Relaxed structures: R-3m RbLuO2(0001) on I41/amd BaCu2O2(100)

6 cells of RbLuO2(0001) on 1 of BaCu2O2(100), with [1-100] along [010]; the film is strained by −0.7% and −2.4% in the plane and +0.7% along its normal. The learned potential PET-MAD placed the film on the substrate, for up to three pairs of terminations. DFT then relaxed up to 6 Å on each side of the interface, with the rest of the substrate held and the rest of the film rigid, and the same atoms of each slab alone.

The interface (14 Ba, 28 Cu, 18 Lu, 64 O and 18 Rb atoms), relaxed in r2SCAN+rVV10:
142
Lattice="5.6927 0 0 0 10.027 0 0 0 53.76" pbc="T T F"
Cu 0.001 0.517 7.062
Ba 2.846 2.363 7.43
O 5.691 2.365 7.443
Ba 0.003 5.028 7.444
Cu 1.424 8.655 7.46
Cu 4.264 8.655 7.463
O 2.842 4.833 7.604
O 5.691 7.541 7.603
O 2.844 9.768 7.64
Cu 2.846 6.012 8.963
Cu 5.692 1.603 9.181
O 2.845 2.545 10.284
Cu 1.413 3.698 10.281
Cu 4.274 3.699 10.28
O 5.691 4.87 10.294
O 2.847 7.3 10.287
Ba 0 7.489 10.33
Ba 2.847 9.96 10.342
O 5.69 0.151 10.362
Cu 0 1.253 11.784
Cu 2.846 6.267 11.784
O 0 2.403 13.207
Ba 2.846 2.507 13.207
Ba 0 5.013 13.207
O 2.846 5.117 13.207
O 0 7.624 13.207
Cu 1.423 8.774 13.207
Cu 4.269 8.774 13.207
O 2.846 9.923 13.207
Cu 0 1.253 14.631
Cu 2.846 6.267 14.631
Ba 2.846 0 16.054
O 0 0.104 16.054
O 2.846 2.61 16.054
Cu 1.423 3.76 16.054
Cu 4.269 3.76 16.054
O 0 4.91 16.054
O 2.846 7.417 16.054
Ba 0 7.52 16.054
Cu 0 1.253 17.477
Cu 2.846 6.267 17.477
O 0 2.403 18.9
Ba 2.846 2.507 18.9
Ba 0 5.013 18.9
O 2.846 5.117 18.9
O 0 7.624 18.9
Cu 1.423 8.774 18.9
Cu 4.269 8.774 18.9
O 2.846 9.923 18.9
Cu 0.001 1.205 20.264
Cu 2.846 6.148 20.415
O 0.002 0.101 21.7
O 2.848 2.538 21.732
Ba 2.847 9.884 21.712
Cu 1.415 3.696 21.791
Cu 4.28 3.694 21.79
O 0 4.849 21.842
Ba 5.691 7.44 21.779
O 2.846 7.211 21.902
Cu 0.005 1.524 22.894
Cu 2.839 5.995 23.301
Ba 2.852 2.39 24.424
O 5.689 7.559 24.516
O 2.842 9.777 24.531
O 0.008 2.397 24.57
O 2.828 4.889 24.74
Cu 1.393 8.699 24.652
Cu 4.293 8.7 24.657
Ba 5.684 5.039 24.814
Cu 5.69 0.598 25.102
Rb 2.788 6.921 27.623
Rb 2.788 0.198 27.685
Rb 2.756 3.575 27.752
O 3.761 1.895 29.534
O 3.764 5.224 29.51
O 3.763 8.573 29.526
O 1.015 0.221 29.611
O 1.01 3.561 29.606
O 1.017 6.896 29.59
Lu 4.771 0.215 30.609
Lu 4.772 3.559 30.622
Lu 4.773 6.903 30.597
Lu 1.902 1.885 30.732
Lu 1.901 5.239 30.722
Lu 1.901 8.567 30.713
O 2.879 0.214 31.821
O 5.673 1.888 31.787
O 2.88 3.563 31.823
O 5.674 5.234 31.779
O 2.883 6.9 31.814
O 5.674 8.569 31.775
Rb 0.946 0.214 33.907
Rb 3.792 1.885 33.907
Rb 0.946 3.556 33.907
Rb 3.792 5.227 33.907
Rb 0.946 6.898 33.907
Rb 3.792 8.569 33.907
O 4.746 0.214 36.022
O 1.9 1.885 36.022
O 4.746 3.556 36.022
O 1.9 5.228 36.022
O 4.746 6.899 36.022
O 1.9 8.57 36.022
Lu 2.844 0.213 37.152
Lu 5.69 1.885 37.152
Lu 2.844 3.556 37.152
Lu 5.69 5.227 37.152
Lu 2.844 6.898 37.152
Lu 5.69 8.569 37.152
O 0.941 0.214 38.282
O 3.787 1.885 38.282
O 0.941 3.556 38.282
O 3.787 5.227 38.282
O 0.941 6.898 38.282
O 3.787 8.57 38.282
Rb 4.741 0.214 40.397
Rb 1.895 1.885 40.397
Rb 4.741 3.556 40.397
Rb 1.895 5.227 40.397
Rb 4.741 6.898 40.397
Rb 1.895 8.569 40.397
O 2.811 0.211 42.452
O 0.011 1.882 42.485
O 2.811 3.553 42.452
O 0.011 5.224 42.485
O 2.811 6.896 42.452
O 0.011 8.567 42.485
Lu 3.788 1.882 43.596
Lu 3.788 5.224 43.596
Lu 3.788 8.567 43.596
Lu 0.918 0.21 43.688
Lu 0.918 3.552 43.688
Lu 0.918 6.895 43.688
O 4.676 0.211 44.717
O 4.676 3.554 44.717
O 4.676 6.896 44.717
O 1.923 1.883 44.79
O 1.923 5.226 44.79
O 1.923 8.568 44.79
Rb 2.895 0.213 46.682
Rb 2.895 3.556 46.682
Rb 2.895 6.898 46.682

The strained slab of R-3m RbLuO2(0001) alone (18 Lu, 36 O and 18 Rb atoms), relaxed in r2SCAN+rVV10:
72
Lattice="5.6927 0 0 0 10.027 0 0 0 33.6" pbc="T T F"
Rb 2.756 0.21 7.358
Rb 2.756 3.552 7.358
Rb 2.756 6.894 7.358
O 1.007 0.211 9.248
O 3.749 1.882 9.157
O 1.007 3.554 9.248
O 3.749 5.225 9.157
O 1.007 6.896 9.248
O 3.749 8.567 9.157
Lu 4.764 0.211 10.257
Lu 4.764 3.554 10.257
Lu 4.764 6.896 10.257
Lu 1.892 1.882 10.373
Lu 1.892 5.225 10.373
Lu 1.892 8.567 10.373
O 5.661 1.882 11.422
O 5.661 5.225 11.422
O 5.661 8.567 11.422
O 2.875 0.211 11.464
O 2.875 3.554 11.464
O 2.875 6.896 11.464
Rb 0.939 0.21 13.557
Rb 3.785 1.882 13.557
Rb 0.939 3.553 13.557
Rb 3.785 5.224 13.557
Rb 0.939 6.895 13.557
Rb 3.785 8.566 13.557
O 4.739 0.211 15.672
O 1.893 1.882 15.672
O 4.739 3.553 15.672
O 1.893 5.224 15.672
O 4.739 6.896 15.672
O 1.893 8.567 15.672
Lu 2.836 0.21 16.801
Lu 5.683 1.882 16.801
Lu 2.836 3.553 16.801
Lu 5.683 5.224 16.801
Lu 2.836 6.895 16.801
Lu 5.683 8.566 16.801
O 0.934 0.211 17.932
O 3.78 1.882 17.932
O 0.934 3.553 17.932
O 3.78 5.224 17.932
O 0.934 6.895 17.932
O 3.78 8.566 17.932
Rb 4.734 0.21 20.046
Rb 1.888 1.882 20.046
Rb 4.734 3.553 20.046
Rb 1.888 5.224 20.046
Rb 4.734 6.895 20.046
Rb 1.888 8.566 20.046
O 2.804 0.208 22.101
O 0.004 1.879 22.134
O 2.804 3.55 22.101
O 0.004 5.221 22.134
O 2.804 6.892 22.101
O 0.004 8.564 22.134
Lu 3.781 1.879 23.245
Lu 3.781 5.221 23.245
Lu 3.781 8.563 23.245
Lu 0.911 0.207 23.338
Lu 0.911 3.549 23.338
Lu 0.911 6.891 23.338
O 4.669 0.208 24.367
O 1.916 1.88 24.439
O 4.669 3.551 24.367
O 1.916 5.223 24.439
O 4.669 6.893 24.367
O 1.916 8.565 24.439
Rb 2.888 0.21 26.332
Rb 2.888 3.553 26.332
Rb 2.888 6.895 26.332
